Relaxed surfaces of N2Ca3 (P-1)

Miller indices refer to the conventional cell with roughly a = 6.5 Å, b = 6.5 Å, c = 15.1 Å, alpha = 85.9°, beta = 98.2°, gamma = 120.0°. A slab's termination, or an adsorbate's site, needn't be the most stable one. Unless it was free, the lattice is the bulk crystal's, which may come from another functional.

A (001) slab (18 Ca and 12 N atoms), relaxed in r2SCAN:
30
Lattice="6.2495 0 0 -3.073 5.6907 0 0 0 28.741" pbc="T T F"
Ca -0.514 2.076 7.662
Ca 2.641 3.98 7.773
Ca 2.615 0.185 7.868
N 0.466 0.215 8.606
N 3.663 2.079 8.715
N 0.497 3.923 8.66
Ca 5.01 0.242 10.246
Ca 1.499 2.366 10.225
Ca -1.575 3.693 10.226
N 2.699 4.027 11.53
N -0.423 2.084 11.895
Ca 0.465 0.029 12.998
Ca 3.645 2.3 13.02
Ca 0.827 3.968 13.027
N 2.685 0.218 13.919
N 2.666 3.941 14.822
Ca 4.524 0.19 15.714
Ca 1.706 1.859 15.722
Ca -1.363 4.13 15.743
N -0.475 2.074 16.846
N 2.653 0.132 17.211
Ca 0.677 0.466 18.515
Ca 3.852 1.793 18.516
Ca 0.341 3.917 18.495
N 1.689 2.08 20.026
N 4.854 0.236 20.081
N -1.364 3.944 20.135
Ca 2.736 3.974 20.873
Ca 2.711 0.179 20.968
Ca -0.384 2.083 21.079
